Relaxed structures from a DFT study of these cases:
- the reaction Hf(NMe2)4 → HfC8H24N4(H2)* (in which the surface's O-H bond parts, with what it took from the surface in brackets; Hf(NMe2)4 = tetrakis(dimethylamido)hafnium) on amorphous Ta2O5 with 4.7 OH per nm²
- the reaction Hf(NMe2)4 → Hf(NMe2)3* + NMe2* (Hf(NMe2)4 = tetrakis(dimethylamido)hafnium) on amorphous Ta2O5 with 4.7 OH per nm²
- the reaction O-H* + Hf(NMe2)4 → O-Hf(NMe2)3* + HNMe2 (Hf(NMe2)4 = tetrakis(dimethylamido)hafnium) on amorphous Ta2O5 with 4.7 OH per nm²
- tetrakis(dimethylamido)hafnium adsorbed on amorphous Ta2O5 with 4.7 OH per nm²

They can include metastable forms and reference structures, such as a clean host or a free molecule. Learned potentials proposed many of the starting structures, and made any amorphous part.

A slab (H12O66Ta24), relaxed in r2SCAN+rVV10 with the first 49 atoms held:
102
Lattice="11.1278 0 0 -0.443 11.4116 0 0 0 35" pbc="T T F"
H 3.724 9.519 6
H 2.882 7.387 6.176
O 2.842 9.295 6.318
O 2.924 6.495 6.567
H 0.595 9.244 6.573
H 1.854 0.684 7.546
O 0.745 9.534 7.479
H 6.773 5.905 7.679
O 9.882 7.999 7.74
O 7.698 6.181 7.752
O 4.599 10.291 7.785
O 2.536 0.328 8.125
O 4.84 5.154 8.054
Ta 2.679 9.712 8.248
Ta 3.183 6.081 8.387
O 7.596 0.341 8.471
O 9.711 10.951 8.577
H 5.228 4.593 8.747
O 1.61 5.16 8.701
O 10.525 2.332 8.774
O 10.202 5.142 8.752
Ta 9.133 6.652 8.841
O 3.209 7.957 8.753
Ta 5.841 0.005 9.033
O 1.934 2.64 8.963
Ta 10.502 9.309 9.037
O 4.866 1.625 9.154
Ta 9.224 1.087 9.33
Ta 0.371 3.85 9.551
O 7.918 2.576 9.663
O 1.227 9.525 9.707
Ta 3.028 1.444 9.814
O 8.508 8.423 9.819
O 3.427 10.754 9.916
O -0.254 7.551 10.129
O 3.652 5.793 10.381
O 8.093 5.995 10.474
O 5.946 4.169 10.618
O 5.814 10.594 10.649
Ta 7.89 4.029 10.814
O 9.86 3.814 10.904
O 9.649 0.663 11.041
O 5.704 8.032 10.97
O 10.435 9.963 11.014
O 1.763 1.004 11.234
O 3.557 2.826 11.165
O 1.224 3.877 11.188
Ta 7.494 7.897 11.373
O 2.809 8.551 11.393
Ta 0.811 8.428 11.545
Ta 4.328 4.613 11.551
Ta 4.378 9.512 11.611
Ta -0.209 11.406 12.216
O 1.217 6.76 12.402
O 7.703 9.412 12.463
O 3.758 11.202 12.509
O -0.042 2.032 12.558
O 8.009 3.508 12.586
Ta 1.953 2.716 12.716
O 10.202 8.101 12.716
O 0.994 9.985 12.723
O 5.369 5.527 12.884
Ta 10.042 3.595 12.976
O 2.924 4.592 12.952
O 9.952 5.433 12.998
O 7.693 6.829 13.002
O 4.824 9.002 13.343
O 3.567 2.274 13.68
O 9.699 11.112 13.692
O 1.616 0.871 13.77
O 0.792 3.926 13.839
Ta 1.75 5.841 14.013
Ta 3.46 0.363 14.077
Ta 9.653 7.023 14.086
O 3.079 7.149 14.204
Ta 8.194 10.158 14.156
O 6.695 11.3 14.242
Ta 6.478 5.966 14.327
O 9.403 3.172 14.751
O 0.154 6.668 14.91
O 8.652 8.492 14.967
O 2.889 10.059 15.008
Ta 3.993 8.528 15.145
O 8.327 5.685 15.159
O 6.274 4.302 15.26
O 5.665 7.262 15.277
O 4.809 0.777 15.466
O 2.331 5.286 15.82
Ta 8.015 3.785 15.858
Ta 6.516 0.348 16.058
O 5.407 9.697 16.143
O 7.349 2.046 16.22
O 7.991 10.757 16.17
H 1.836 4.637 16.327
H 6.083 9.101 16.488
H 2.973 6.872 16.754
O 3.329 7.782 16.758
H 8.389 10.307 16.919
O 8.538 4.226 17.617
O 6.365 0.176 17.967
H 8.434 3.669 18.393
H 5.49 10.864 18.425

A slab (C6H29HfN3O66Ta24), relaxed in r2SCAN+rVV10 with the first 49 atoms held:
129
Lattice="11.1278 0 0 -0.443 11.4116 0 0 0 35" pbc="T T F"
H 3.724 9.519 6
H 2.882 7.387 6.176
O 2.842 9.295 6.318
O 2.924 6.495 6.567
H 0.595 9.244 6.573
H 1.854 0.684 7.546
O 0.745 9.534 7.479
H 6.773 5.905 7.679
O 9.882 7.999 7.74
O 7.698 6.181 7.752
O 4.599 10.291 7.785
O 2.536 0.328 8.125
O 4.84 5.154 8.054
Ta 2.679 9.712 8.248
Ta 3.183 6.081 8.387
O 7.596 0.341 8.471
O 9.711 10.951 8.577
H 5.228 4.593 8.747
O 1.61 5.16 8.701
O 10.525 2.332 8.774
O 10.202 5.142 8.752
Ta 9.133 6.652 8.841
O 3.209 7.957 8.753
Ta 5.841 0.005 9.033
O 1.934 2.64 8.963
Ta 10.502 9.309 9.037
O 4.866 1.625 9.154
Ta 9.224 1.087 9.33
Ta 0.371 3.85 9.551
O 7.918 2.576 9.663
O 1.227 9.525 9.707
Ta 3.028 1.444 9.814
O 8.508 8.423 9.819
O 3.427 10.754 9.916
O -0.254 7.551 10.129
O 3.652 5.793 10.381
O 8.093 5.995 10.474
O 5.946 4.169 10.618
O 5.814 10.594 10.649
Ta 7.89 4.029 10.814
O 9.86 3.814 10.904
O 9.649 0.663 11.041
O 5.704 8.032 10.97
O 10.435 9.963 11.014
O 1.763 1.004 11.234
O 3.557 2.826 11.165
O 1.224 3.877 11.188
Ta 7.494 7.897 11.373
O 2.809 8.551 11.393
Ta 4.327 4.609 11.549
Ta 0.81 8.427 11.543
Ta 4.375 9.516 11.606
Ta -0.207 11.406 12.217
O 1.222 6.749 12.383
O 7.703 9.409 12.469
O 3.763 11.212 12.508
O -0.046 2.034 12.564
O 8.006 3.511 12.589
Ta 1.946 2.721 12.713
O 10.209 8.098 12.718
O 0.995 9.984 12.722
O 2.916 4.602 12.937
O 5.375 5.494 12.895
Ta 10.03 3.59 12.993
O 9.967 5.431 12.994
O 7.696 6.826 12.996
O 4.816 9.012 13.341
O 3.562 2.293 13.689
O 9.704 11.109 13.695
O 1.625 0.873 13.766
O 0.797 3.922 13.847
Ta 1.741 5.84 13.999
Ta 3.474 0.381 14.078
Ta 9.652 7.016 14.085
O 3.021 7.199 14.22
Ta 8.197 10.159 14.16
O 6.712 11.315 14.245
Ta 6.48 5.959 14.332
O 9.409 3.195 14.771
O 0.155 6.656 14.922
O 8.663 8.49 14.973
O 2.885 10.082 15.023
O 8.332 5.708 15.146
Ta 3.988 8.55 15.134
O 5.656 7.278 15.239
O 6.278 4.348 15.349
O 4.823 0.798 15.46
O 2.427 5.245 15.764
Ta 8.032 3.803 15.915
Ta 6.531 0.367 16.064
H 2.191 4.392 16.136
O 5.407 9.711 16.121
O 7.993 10.748 16.176
O 7.358 2.048 16.252
H 6.084 9.121 16.474
H 3.077 6.861 16.761
O 3.388 7.784 16.784
H 8.379 10.278 16.92
H 10.74 8.535 17.141
H 0.826 6.318 17.251
H 7.496 7.356 17.402
O 8.58 4.296 17.597
H 5.81 7.227 17.928
O 6.344 0.145 17.969
C 10.448 8.368 18.187
C 0.5 6.265 18.294
C 6.82 7.503 18.259
H 9.481 8.845 18.367
H 5.445 10.81 18.363
N 10.364 6.96 18.5
H 6.818 8.585 18.488
H 0.4 5.199 18.554
H 0.064 8.873 18.819
H 1.296 6.674 18.932
Hf 8.93 5.677 19.046
N 7.255 6.729 19.407
H 5.344 6.545 20.286
H 7.657 3.701 20.462
C 6.365 6.865 20.537
N 9.482 4.733 20.731
H 6.306 7.909 20.874
H 8.957 2.715 21.13
C 8.522 3.723 21.141
H 0.212 5.547 21.238
H 6.72 6.262 21.374
H 0.046 3.818 21.602
C 10.645 4.781 21.586
H 8.133 3.915 22.15
H 10.372 5.02 22.623

A slab (H12O66Ta24), relaxed in r2SCAN+rVV10 with the first 49 atoms held:
102
Lattice="11.1278 0 0 -0.443 11.4116 0 0 0 35" pbc="T T F"
H 3.724 9.519 6
H 2.882 7.387 6.176
O 2.842 9.295 6.318
O 2.924 6.495 6.567
H 0.595 9.244 6.573
H 1.854 0.684 7.546
O 0.745 9.534 7.479
H 6.773 5.905 7.679
O 9.882 7.999 7.74
O 7.698 6.181 7.752
O 4.599 10.291 7.785
O 2.536 0.328 8.125
O 4.84 5.154 8.054
Ta 2.679 9.712 8.248
Ta 3.183 6.081 8.387
O 7.596 0.341 8.471
O 9.711 10.951 8.577
H 5.228 4.593 8.747
O 1.61 5.16 8.701
O 10.525 2.332 8.774
O 10.202 5.142 8.752
Ta 9.133 6.652 8.841
O 3.209 7.957 8.753
Ta 5.841 0.005 9.033
O 1.934 2.64 8.963
Ta 10.502 9.309 9.037
O 4.866 1.625 9.154
Ta 9.224 1.087 9.33
Ta 0.371 3.85 9.551
O 7.918 2.576 9.663
O 1.227 9.525 9.707
Ta 3.028 1.444 9.814
O 8.508 8.423 9.819
O 3.427 10.754 9.916
O -0.254 7.551 10.129
O 3.652 5.793 10.381
O 8.093 5.995 10.474
O 5.946 4.169 10.618
O 5.814 10.594 10.649
Ta 7.89 4.029 10.814
O 9.86 3.814 10.904
O 9.649 0.663 11.041
O 5.704 8.032 10.97
O 10.435 9.963 11.014
O 1.763 1.004 11.234
O 3.557 2.826 11.165
O 1.224 3.877 11.188
Ta 7.494 7.897 11.373
O 2.809 8.551 11.393
Ta 0.819 8.413 11.546
Ta 4.325 4.611 11.551
Ta 4.375 9.521 11.608
Ta -0.2 11.397 12.215
O 1.227 6.727 12.371
O 7.717 9.406 12.468
O 3.769 11.225 12.507
O -0.049 2.024 12.562
O 8.002 3.508 12.583
Ta 1.942 2.721 12.715
O 10.239 8.098 12.748
O 1.004 9.98 12.716
O 2.916 4.61 12.944
O 5.378 5.507 12.891
Ta 10.038 3.591 12.973
O 9.942 5.436 12.997
O 7.705 6.834 13.008
O 4.828 9.024 13.34
O 3.555 2.317 13.715
O 9.714 11.101 13.697
O 1.636 0.876 13.757
O 0.774 3.931 13.812
Ta 1.74 5.847 14.02
Ta 3.487 0.395 14.08
Ta 9.661 7.011 14.096
O 2.971 7.278 14.193
Ta 8.206 10.157 14.164
Ta 6.487 5.962 14.327
O 6.728 11.318 14.252
O 9.386 3.188 14.748
O 0.165 6.616 14.947
O 8.662 8.482 14.974
O 2.896 10.113 15.034
Ta 3.978 8.562 15.131
O 8.331 5.697 15.173
O 5.625 7.246 15.245
O 6.283 4.307 15.288
O 4.852 0.812 15.453
O 2.494 5.167 15.698
H 3.101 4.429 15.798
Ta 8.024 3.782 15.89
Ta 6.542 0.353 16.077
O 5.435 9.706 16.108
O 8.014 10.759 16.18
O 7.375 2.049 16.283
H 6.084 9.103 16.49
H 3.064 6.897 16.808
O 3.38 7.815 16.779
H 8.426 10.331 16.934
O 8.579 4.266 17.622
H 9.002 5.083 17.896
O 6.333 0.138 17.967
H 5.457 10.826 18.423

A slab (C8H36HfN4O66Ta24), relaxed in r2SCAN+rVV10 with the first 49 atoms held:
139
Lattice="11.1278 0 0 -0.443 11.4116 0 0 0 35" pbc="T T F"
H 3.724 9.519 6
H 2.882 7.387 6.176
O 2.842 9.295 6.318
O 2.924 6.495 6.567
H 0.595 9.244 6.573
H 1.854 0.684 7.546
O 0.745 9.534 7.479
H 6.773 5.905 7.679
O 9.882 7.999 7.74
O 7.698 6.181 7.752
O 4.599 10.292 7.785
O 2.536 0.328 8.125
O 4.84 5.154 8.054
Ta 2.679 9.712 8.248
Ta 3.183 6.081 8.387
O 7.596 0.341 8.471
O 9.711 10.951 8.577
H 5.228 4.592 8.747
O 1.61 5.16 8.701
O 10.525 2.332 8.774
O 10.202 5.142 8.752
Ta 9.133 6.652 8.841
O 3.209 7.957 8.753
Ta 5.841 0.005 9.033
O 1.934 2.64 8.963
Ta 10.502 9.309 9.037
O 4.866 1.625 9.154
Ta 9.224 1.087 9.33
Ta 0.372 3.85 9.551
O 7.918 2.576 9.663
O 1.227 9.526 9.707
Ta 3.028 1.444 9.814
O 8.508 8.423 9.819
O 3.427 10.754 9.916
O -0.254 7.551 10.129
O 3.652 5.792 10.381
O 8.093 5.994 10.474
O 5.946 4.169 10.618
O 5.814 10.594 10.649
Ta 7.89 4.029 10.814
O 9.86 3.814 10.904
O 9.649 0.663 11.041
O 5.704 8.032 10.97
O 10.435 9.963 11.014
O 1.763 1.004 11.234
O 3.557 2.826 11.165
O 1.224 3.877 11.188
Ta 7.494 7.897 11.373
O 2.809 8.551 11.393
Ta 4.334 4.611 11.549
Ta 0.812 8.422 11.547
Ta 4.376 9.518 11.605
Ta -0.194 11.405 12.207
O 1.23 6.734 12.388
O 7.72 9.411 12.467
O 3.789 11.228 12.515
O -0.047 2.022 12.58
O 7.972 3.498 12.566
Ta 1.932 2.729 12.717
O 1.006 9.981 12.712
O 10.245 8.091 12.758
O 5.385 5.511 12.885
Ta 9.989 3.565 13.013
O 2.918 4.613 12.958
O 9.938 5.418 13.017
O 7.711 6.835 13.007
O 4.834 9.012 13.338
O 1.662 0.865 13.744
O 3.556 2.33 13.729
O 9.74 11.098 13.709
O 0.776 3.918 13.842
Ta 1.734 5.841 14.01
Ta 3.517 0.412 14.086
Ta 9.655 6.995 14.106
O 2.978 7.259 14.23
Ta 8.224 10.159 14.155
Ta 6.512 5.932 14.327
O 6.764 11.353 14.256
O 9.306 3.181 14.711
O 0.157 6.583 14.966
O 8.67 8.495 14.976
O 2.94 10.121 15.044
Ta 4.007 8.554 15.131
O 6.338 4.244 15.216
O 8.342 5.731 15.199
O 5.63 7.208 15.255
O 4.889 0.84 15.468
H 3.114 4.485 15.753
O 2.424 5.157 15.757
H 0.353 0.569 15.876
Ta 6.588 0.381 16.074
Ta 8.022 3.845 16.061
O 5.476 9.706 16.095
H 1.02 2.157 16.246
O 8.046 10.765 16.181
H 10.615 4.249 16.259
O 7.432 2.049 16.384
H 6.155 9.1 16.414
C 0.917 1.129 16.629
H 1.933 0.702 16.687
H 3.065 6.906 16.771
O 3.401 7.818 16.8
H 8.407 10.277 16.925
O 9.989 4.057 16.976
H 10.336 10.514 17.726
H 5.744 3.527 17.78
N 7.545 4.635 17.825
N 0.262 1.109 17.928
O 6.368 0.114 17.981
H 5.54 5.271 18.036
H 3.327 4.225 18.074
H 9.136 5.952 18.163
C 6.174 4.403 18.266
H 5.474 10.75 18.321
H 2.96 2.536 18.487
Hf 10.875 2.952 18.51
H 1.648 5.976 18.531
C -0.317 11.186 18.457
C 8.184 5.668 18.608
H 7.544 6.561 18.644
H 0.661 10.744 18.689
C 2.843 3.571 18.811
H 8.482 1.681 18.895
N 1.444 3.906 18.944
H 6.141 4.234 19.349
C 1.233 5.302 19.292
H 0.16 5.525 19.377
H 10.212 11.194 19.37
H 8.356 5.341 19.643
H 3.377 3.693 19.764
C 8.537 2.043 19.931
H 7.628 2.634 20.102
N 9.744 2.823 20.162
H 1.688 5.551 20.261
H 8.494 1.159 20.582
C 9.841 3.324 21.511
H 10.757 3.903 21.637
H 8.987 3.97 21.765
H 9.854 2.504 22.243

A slab (H12O66Ta24), relaxed in r2SCAN+rVV10 with the first 49 atoms held:
102
Lattice="11.1278 0 0 -0.443 11.4116 0 0 0 35" pbc="T T F"
H 3.724 9.519 6
H 2.882 7.387 6.176
O 2.842 9.295 6.318
O 2.924 6.495 6.567
H 0.595 9.244 6.573
H 1.854 0.684 7.546
O 0.745 9.534 7.479
H 6.773 5.905 7.679
O 9.882 7.999 7.74
O 7.698 6.181 7.752
O 4.599 10.292 7.785
O 2.536 0.328 8.125
O 4.84 5.154 8.054
Ta 2.679 9.712 8.248
Ta 3.183 6.081 8.387
O 7.596 0.341 8.471
O 9.711 10.951 8.577
H 5.228 4.592 8.747
O 1.61 5.16 8.701
O 10.525 2.332 8.774
O 10.202 5.142 8.752
Ta 9.133 6.652 8.841
O 3.209 7.957 8.753
Ta 5.841 0.005 9.033
O 1.934 2.64 8.963
Ta 10.502 9.309 9.037
O 4.866 1.625 9.154
Ta 9.224 1.087 9.33
Ta 0.372 3.85 9.551
O 7.918 2.576 9.663
O 1.227 9.526 9.707
Ta 3.028 1.444 9.814
O 8.508 8.423 9.819
O 3.427 10.754 9.916
O -0.254 7.551 10.128
O 3.652 5.792 10.381
O 8.093 5.994 10.474
O 5.946 4.169 10.618
O 5.814 10.594 10.649
Ta 7.89 4.029 10.814
O 9.86 3.814 10.904
O 9.649 0.663 11.041
O 5.704 8.032 10.97
O 10.435 9.963 11.014
O 1.763 1.004 11.234
O 3.557 2.826 11.165
O 1.224 3.877 11.188
Ta 7.494 7.897 11.373
O 2.809 8.551 11.393
Ta 4.323 4.609 11.55
Ta 0.816 8.409 11.55
Ta 4.372 9.529 11.607
Ta -0.198 11.397 12.213
O 1.24 6.73 12.383
O 7.718 9.398 12.474
O 3.773 11.231 12.503
O -0.053 2.023 12.559
O 7.999 3.503 12.582
Ta 1.937 2.726 12.714
O 1.005 9.98 12.712
O 10.245 8.091 12.753
O 2.909 4.621 12.937
O 5.377 5.509 12.886
Ta 10.032 3.583 12.975
O 9.94 5.429 12.989
O 7.708 6.829 13.006
O 4.839 9.046 13.354
O 3.546 2.332 13.712
O 9.717 11.096 13.695
O 1.634 0.88 13.755
O 0.767 3.928 13.816
Ta 1.74 5.84 14.035
Ta 3.486 0.403 14.078
Ta 9.661 6.996 14.095
Ta 8.222 10.142 14.174
O 6.714 11.294 14.242
Ta 6.485 5.963 14.322
O 2.921 7.313 14.264
O 9.374 3.172 14.747
O 0.155 6.587 14.956
O 8.681 8.474 14.975
O 2.886 10.122 15.009
Ta 3.993 8.58 15.127
O 8.327 5.686 15.174
O 5.616 7.255 15.214
O 6.272 4.302 15.279
O 4.843 0.842 15.443
O 2.532 5.132 15.674
H 3.082 4.349 15.761
Ta 8.005 3.766 15.881
Ta 6.532 0.329 16.044
O 5.368 9.772 16.208
O 8.041 10.765 16.158
O 7.354 2.038 16.293
O 3.475 7.891 16.837
H 3.179 6.974 16.918
H 8.336 10.23 16.898
H 5.469 9.446 17.111
O 8.552 4.238 17.625
H 8.933 5.079 17.887
O 6.453 0.073 17.971
H 6.866 0.705 18.564

A slab (C8H36HfN4O66Ta24), relaxed in r2SCAN+rVV10 with the first 49 atoms held:
139
Lattice="11.1278 0 0 -0.443 11.4116 0 0 0 35" pbc="T T F"
H 3.724 9.519 6
H 2.882 7.387 6.176
O 2.842 9.295 6.318
O 2.924 6.495 6.567
H 0.595 9.244 6.573
H 1.854 0.684 7.546
O 0.745 9.534 7.479
H 6.773 5.905 7.679
O 9.882 7.999 7.74
O 7.698 6.181 7.752
O 4.599 10.292 7.785
O 2.536 0.328 8.125
O 4.84 5.154 8.054
Ta 2.679 9.712 8.248
Ta 3.183 6.081 8.387
O 7.596 0.341 8.471
O 9.711 10.951 8.577
H 5.228 4.592 8.747
O 1.61 5.16 8.701
O 10.525 2.332 8.774
O 10.202 5.142 8.752
Ta 9.133 6.652 8.841
O 3.209 7.957 8.753
Ta 5.841 0.005 9.033
O 1.934 2.64 8.963
Ta 10.502 9.309 9.037
O 4.866 1.625 9.154
Ta 9.224 1.087 9.33
Ta 0.372 3.85 9.551
O 7.918 2.576 9.663
O 1.227 9.526 9.707
Ta 3.028 1.444 9.814
O 8.508 8.423 9.819
O 3.427 10.754 9.916
O -0.254 7.551 10.129
O 3.652 5.792 10.381
O 8.093 5.994 10.474
O 5.946 4.169 10.618
O 5.814 10.594 10.649
Ta 7.89 4.029 10.814
O 9.86 3.814 10.904
O 9.649 0.663 11.041
O 5.704 8.032 10.97
O 10.435 9.963 11.014
O 1.763 1.004 11.234
O 3.557 2.826 11.165
O 1.224 3.877 11.188
Ta 7.494 7.897 11.373
O 2.809 8.551 11.393
Ta 0.824 8.468 11.521
Ta 4.337 4.617 11.555
Ta 4.394 9.503 11.624
Ta 0.226 0.019 12.209
O 1.235 6.731 12.373
O 7.735 9.422 12.445
O 3.762 11.247 12.452
O -0.054 2.051 12.562
O 8.002 3.514 12.595
Ta 1.941 2.719 12.709
O 10.251 8.097 12.723
O 1.011 10.005 12.701
O 5.384 5.506 12.894
Ta 10.005 3.591 13.022
O 2.934 4.592 12.971
O 9.989 5.433 12.984
O 7.697 6.846 12.994
O 4.799 9.033 13.338
O 1.592 0.861 13.744
O 9.721 11.123 13.702
O 3.498 2.281 13.758
O 0.82 3.927 13.865
Ta 1.698 5.852 13.929
Ta 3.447 0.31 14.032
Ta 9.634 7.02 14.07
Ta 8.204 10.169 14.137
O 6.725 11.319 14.191
O 3.045 7.096 14.259
Ta 6.455 5.981 14.369
O 9.451 3.194 14.786
O 0.151 6.651 14.913
O 8.664 8.503 14.961
O 2.828 10.066 15.006
O 8.32 5.718 15.104
Ta 3.934 8.508 15.25
O 5.625 7.294 15.299
O 4.802 0.766 15.378
O 6.208 4.445 15.43
H 0.521 1.633 15.72
H 2.669 2.589 15.878
Ta 8.023 3.83 15.932
Ta 6.517 0.375 16
O 2.285 5.322 16.053
O 5.419 9.712 16.098
O 7.281 2.05 16.169
H 0.32 3.328 16.151
H 2.689 6.208 16.231
O 7.984 10.769 16.157
H 6.13 9.105 16.338
C 0.717 2.375 16.496
N 2.172 2.491 16.769
O 3.277 7.88 16.8
H 2.384 0.37 16.911
H 8.338 10.281 16.903
H 0.224 6.659 17.202
H 0.218 2.08 17.417
C 2.655 1.278 17.462
O 8.558 4.21 17.546
H 3.737 1.308 17.567
H 6.08 5.364 17.82
H 4.626 6.372 17.786
O 6.248 0.199 17.919
Hf 2.456 4.424 17.954
H 2.376 7.173 18.017
C 0.388 6.82 18.268
H 5.427 10.793 18.252
H 2.184 1.24 18.445
C 5.162 5.611 18.361
H 0.152 7.863 18.503
H 5.977 3.085 18.605
H 10.519 3.908 18.608
N 4.344 4.421 18.575
N 1.797 6.527 18.599
H 10.852 6.173 18.841
C 5.108 3.362 19.213
H 5.453 6.053 19.325
H 4.506 2.463 19.355
C -0.122 3.552 19.516
N 1.326 3.656 19.46
H 10.682 2.512 19.672
C 2.076 6.803 20.016
H 5.477 3.684 20.197
H 3.126 6.602 20.232
H 1.857 7.848 20.258
H 10.602 4.137 20.356
H 1.459 6.156 20.64
C 1.907 3.183 20.705
H 2.988 3.318 20.722
H 1.691 2.117 20.873
H 1.491 3.73 21.564
